Relaxed structures: F-43m ZnSe(110) on R-3m RbTmO2(0001)

5 cells of ZnSe(110) on 12 of RbTmO2(0001), with [1-11] along [11-20]; the film is strained by +4.4% and +2.3% in the plane and −1.9% along its normal. The learned potential PET-MAD placed the film on the substrate, for up to three pairs of terminations. DFT then relaxed up to 6 Å on each side of the interface, with the rest of the substrate held and the rest of the film rigid, and the same atoms of each slab alone.

The interface (72 O, 36 Rb, 50 Se, 36 Tm and 50 Zn atoms), relaxed in r2SCAN+rVV10:
244
Lattice="5.1049 -8.842 0 11.9115 2.9473 0 0 0 53.76" pbc="T T F"
Rb 6.68 -5.97 6.859
Rb 13.487 -5.97 6.859
Rb 4.979 -3.022 6.859
Rb 11.785 -3.022 6.859
Rb 3.277 -0.075 6.859
Rb 10.083 -0.075 6.859
O 8.445 -6.911 8.707
O 6.743 -3.964 8.707
O 13.55 -3.964 8.707
O 5.041 -1.017 8.707
O 11.848 -1.017 8.707
O 10.146 1.931 8.707
O 5.145 -6.85 8.812
O 11.951 -6.85 8.812
O 3.443 -3.903 8.812
O 10.25 -3.903 8.812
O 1.742 -0.956 8.812
O 8.548 -0.956 8.812
Tm 8.513 -4.907 9.819
Tm 15.32 -4.907 9.819
Tm 6.811 -1.96 9.819
Tm 13.618 -1.96 9.819
Tm 5.11 0.988 9.819
Tm 11.916 0.988 9.819
Tm 6.793 -7.865 9.966
Tm 5.092 -4.917 9.966
Tm 11.898 -4.917 9.966
Tm 3.39 -1.97 9.966
Tm 10.197 -1.97 9.966
Tm 8.495 0.977 9.966
O 6.829 -5.878 11.11
O 10.172 -5.914 11.058
O 13.635 -5.878 11.11
O 8.47 -2.966 11.058
O 15.277 -2.966 11.058
O 5.127 -2.931 11.11
O 11.934 -2.931 11.11
O 3.425 0.017 11.11
O 6.769 -0.019 11.058
O 10.232 0.017 11.11
O 13.575 -0.019 11.058
O 11.873 2.928 11.058
Rb 5.105 -6.877 13.162
Rb 8.508 -6.877 13.162
Rb 11.911 -6.877 13.162
Rb 3.403 -3.93 13.162
Rb 6.806 -3.93 13.162
Rb 10.21 -3.93 13.162
Rb 13.613 -3.93 13.162
Rb 1.702 -0.982 13.162
Rb 5.105 -0.982 13.162
Rb 8.508 -0.982 13.162
Rb 11.911 -0.982 13.162
Rb 10.21 1.965 13.162
O 6.806 -7.86 15.269
O 5.105 -4.912 15.269
O 8.508 -4.912 15.269
O 11.911 -4.912 15.269
O 15.315 -4.912 15.269
O 3.403 -1.965 15.269
O 6.806 -1.965 15.269
O 10.21 -1.965 15.269
O 13.613 -1.965 15.269
O 5.105 0.982 15.269
O 8.508 0.982 15.269
O 11.911 0.982 15.269
Tm 3.403 -5.895 16.392
Tm 6.806 -5.895 16.392
Tm 10.21 -5.895 16.392
Tm 13.613 -5.895 16.392
Tm 1.702 -2.947 16.392
Tm 5.105 -2.947 16.392
Tm 8.508 -2.947 16.392
Tm 11.911 -2.947 16.392
Tm 0 0 16.392
Tm 3.403 0 16.392
Tm 6.806 0 16.392
Tm 10.21 0 16.392
O 5.105 -6.877 17.516
O 8.508 -6.877 17.516
O 11.911 -6.877 17.516
O 3.403 -3.93 17.516
O 6.807 -3.93 17.516
O 10.21 -3.93 17.516
O 13.613 -3.93 17.516
O 1.702 -0.982 17.516
O 5.105 -0.982 17.516
O 8.508 -0.982 17.516
O 11.911 -0.982 17.516
O 10.21 1.965 17.516
Rb 6.806 -7.86 19.622
Rb 5.105 -4.912 19.622
Rb 8.508 -4.912 19.622
Rb 11.911 -4.912 19.622
Rb 15.315 -4.912 19.622
Rb 3.403 -1.965 19.622
Rb 6.806 -1.965 19.622
Rb 10.21 -1.965 19.622
Rb 13.613 -1.965 19.622
Rb 5.105 0.982 19.622
Rb 8.508 0.982 19.622
Rb 11.911 0.982 19.622
O 5.136 -8.823 21.742
O 3.436 -5.877 21.743
O 6.783 -5.908 21.692
O 10.243 -5.878 21.744
O 13.588 -5.908 21.694
O 5.082 -2.961 21.689
O 11.889 -2.961 21.69
O 1.732 -2.928 21.739
O 8.54 -2.928 21.739
O 3.379 -0.013 21.691
O 6.836 0.021 21.742
O 10.186 -0.013 21.69
Tm 8.519 -6.872 22.792
Tm 6.817 -3.924 22.787
Tm 13.624 -3.924 22.791
Tm 5.114 -0.975 22.791
Tm 11.921 -0.977 22.789
Tm 10.219 1.972 22.792
Tm 5.093 -6.883 22.928
Tm 11.896 -6.885 22.926
Tm 3.393 -3.937 22.923
Tm 10.2 -3.935 22.925
Tm 1.686 -0.991 22.914
Tm 8.495 -0.99 22.915
O 8.466 -4.936 23.886
O 15.27 -4.938 23.892
O 6.763 -1.99 23.887
O 13.569 -1.99 23.889
O 5.056 0.953 23.897
O 11.866 0.956 23.892
O 6.863 -7.825 23.988
O 5.167 -4.873 23.993
O 11.97 -4.873 23.994
O 3.462 -1.934 23.983
O 10.271 -1.931 23.986
O 8.566 1.015 23.986
Rb 6.953 -5.811 25.85
Rb 5.234 -2.866 25.844
Rb 3.446 0.033 25.842
Rb 10.287 0.047 25.83
Rb 13.711 -5.825 25.851
Rb 12.056 -2.865 25.856
Se 14.603 -3.358 29.029
Se 8.837 -2.758 29.014
Se 3.06 -2.163 29.035
Se 8.514 -6.893 29.073
Se 9.188 1.364 29.09
Zn 15.541 -5.49 29.681
Zn 9.754 -4.899 29.657
Zn 3.941 -4.331 29.662
Zn 10.075 -0.804 29.712
Zn 4.313 -0.206 29.711
Zn 7.448 -2.614 31.045
Se 5.532 -8.66 31.125
Zn 7.092 -6.726 31.071
Se 11.648 -5.122 31.121
Se 5.861 -4.537 31.103
Zn 13.227 -3.2 31.062
Zn 1.653 -2.01 31.052
Se 12.003 -1.004 31.125
Se 6.222 -0.418 31.138
Zn 7.764 1.531 31.084
Se 8.569 -6.891 33.059
Zn 15.931 -5.544 33.11
Zn 10.143 -4.955 33.11
Zn 4.363 -4.364 33.103
Se 14.698 -3.353 33.056
Se 8.908 -2.765 33.052
Se 3.121 -2.175 33.051
Zn 10.486 -0.83 33.109
Zn 4.697 -0.243 33.113
Se 9.252 1.364 33.062
Se 5.52 -8.66 35.03
Zn 7.094 -6.727 35.031
Se 11.646 -5.123 35.03
Se 5.86 -4.533 35.03
Zn 13.22 -3.19 35.031
Zn 7.434 -2.601 35.031
Zn 1.649 -2.011 35.031
Se 11.986 -0.997 35.03
Se 6.201 -0.407 35.03
Zn 7.774 1.526 35.031
Se 8.583 -6.891 36.987
Zn 15.942 -5.548 36.988
Zn 10.157 -4.958 36.988
Zn 4.371 -4.369 36.988
Se 14.709 -3.354 36.987
Se 8.923 -2.765 36.987
Se 3.138 -2.176 36.987
Zn 10.497 -0.832 36.988
Zn 4.712 -0.243 36.988
Se 9.264 1.361 36.987
Se 5.52 -8.66 38.944
Zn 7.094 -6.727 38.945
Se 11.646 -5.123 38.944
Se 5.86 -4.533 38.944
Zn 13.22 -3.19 38.945
Zn 7.434 -2.601 38.945
Zn 1.649 -2.011 38.945
Se 11.986 -0.997 38.944
Se 6.201 -0.407 38.944
Zn 7.774 1.526 38.945
Se 8.583 -6.891 40.901
Zn 15.942 -5.548 40.901
Zn 10.157 -4.958 40.901
Zn 4.371 -4.369 40.901
Se 14.709 -3.354 40.901
Se 8.923 -2.765 40.901
Se 3.138 -2.176 40.901
Zn 10.497 -0.832 40.901
Zn 4.712 -0.243 40.901
Se 9.264 1.361 40.901
Zn 7.085 -6.732 42.836
Zn 13.211 -3.195 42.836
Zn 7.425 -2.606 42.836
Zn 1.64 -2.016 42.836
Zn 7.766 1.521 42.836
Se 5.506 -8.664 42.866
Se 11.632 -5.128 42.866
Se 5.846 -4.538 42.866
Se 11.972 -1.001 42.866
Se 6.187 -0.412 42.866
Se 8.584 -6.902 44.81
Se 14.71 -3.365 44.81
Se 8.925 -2.776 44.81
Se 3.139 -2.186 44.81
Se 9.265 1.351 44.81
Zn 15.94 -5.56 44.873
Zn 10.154 -4.971 44.873
Zn 4.368 -4.381 44.873
Zn 10.494 -0.845 44.873
Zn 4.709 -0.255 44.873
Zn 6.675 -6.686 46.27
Zn 12.801 -3.149 46.27
Zn 7.016 -2.559 46.27
Zn 1.23 -1.97 46.27
Zn 7.356 1.567 46.27
Se 5.423 -8.658 46.865
Se 11.549 -5.121 46.865
Se 5.764 -4.532 46.865
Se 11.89 -0.995 46.865
Se 6.104 -0.406 46.865

The strained slab of F-43m ZnSe(110) alone (50 Se and 50 Zn atoms), relaxed in r2SCAN+rVV10:
100
Lattice="5.1049 -8.842 0 11.9115 2.9473 0 0 0 32" pbc="T T F"
Se 8.474 -6.875 7.098
Se 14.601 -3.336 7.099
Se 8.815 -2.748 7.099
Se 3.03 -2.158 7.098
Se 9.155 1.379 7.1
Zn 15.515 -5.491 7.694
Zn 9.73 -4.902 7.693
Zn 3.945 -4.311 7.693
Zn 10.07 -0.776 7.694
Zn 4.285 -0.186 7.693
Zn 7.085 -6.726 9.095
Zn 13.211 -3.188 9.096
Zn 7.425 -2.6 9.096
Zn 1.64 -2.01 9.096
Zn 7.765 1.527 9.097
Se 5.512 -8.657 9.159
Se 11.639 -5.12 9.157
Se 5.853 -4.532 9.158
Se 11.979 -0.994 9.159
Se 6.194 -0.405 9.158
Se 8.561 -6.89 11.101
Zn 15.928 -5.545 11.134
Zn 10.143 -4.957 11.133
Zn 4.358 -4.366 11.134
Se 14.688 -3.352 11.101
Se 8.902 -2.764 11.102
Se 3.116 -2.173 11.101
Zn 10.483 -0.831 11.134
Zn 4.699 -0.241 11.133
Se 9.243 1.363 11.101
Se 5.518 -8.662 13.067
Zn 7.092 -6.73 13.068
Se 11.644 -5.126 13.067
Se 5.859 -4.536 13.067
Zn 13.218 -3.193 13.068
Zn 7.432 -2.603 13.068
Zn 1.647 -2.014 13.068
Se 11.984 -0.999 13.067
Se 6.199 -0.41 13.067
Zn 7.773 1.523 13.068
Se 8.581 -6.894 15.024
Zn 15.941 -5.551 15.025
Zn 10.155 -4.961 15.025
Zn 4.37 -4.372 15.025
Se 14.707 -3.357 15.024
Se 8.921 -2.768 15.024
Se 3.136 -2.178 15.024
Zn 10.495 -0.835 15.025
Zn 4.71 -0.246 15.025
Se 9.262 1.359 15.024
Se 5.518 -8.662 16.981
Zn 7.092 -6.73 16.982
Se 11.644 -5.126 16.981
Se 5.859 -4.536 16.981
Zn 13.218 -3.193 16.982
Zn 7.432 -2.603 16.982
Zn 1.647 -2.014 16.982
Se 11.984 -0.999 16.981
Se 6.199 -0.41 16.981
Zn 7.773 1.523 16.982
Se 8.581 -6.894 18.938
Zn 15.941 -5.551 18.938
Zn 10.155 -4.961 18.938
Zn 4.37 -4.372 18.938
Se 14.707 -3.357 18.938
Se 8.921 -2.768 18.938
Se 3.136 -2.178 18.938
Zn 10.495 -0.835 18.938
Zn 4.71 -0.246 18.938
Se 9.262 1.359 18.938
Se 5.504 -8.667 20.903
Zn 7.083 -6.734 20.873
Se 11.63 -5.13 20.903
Se 5.845 -4.541 20.903
Zn 13.209 -3.198 20.873
Zn 7.423 -2.608 20.873
Zn 1.638 -2.019 20.873
Se 11.97 -1.004 20.903
Se 6.185 -0.414 20.903
Zn 7.764 1.518 20.873
Se 8.583 -6.905 22.847
Se 14.708 -3.368 22.847
Se 8.923 -2.778 22.847
Se 3.137 -2.189 22.847
Se 9.263 1.348 22.847
Zn 15.938 -5.563 22.909
Zn 10.152 -4.973 22.909
Zn 4.367 -4.384 22.909
Zn 10.493 -0.847 22.909
Zn 4.707 -0.258 22.909
Zn 6.674 -6.688 24.307
Zn 12.8 -3.152 24.307
Zn 7.014 -2.562 24.307
Zn 1.228 -1.973 24.307
Zn 7.354 1.564 24.307
Se 5.422 -8.661 24.902
Se 11.548 -5.124 24.902
Se 5.762 -4.535 24.902
Se 11.888 -0.998 24.902
Se 6.102 -0.408 24.902
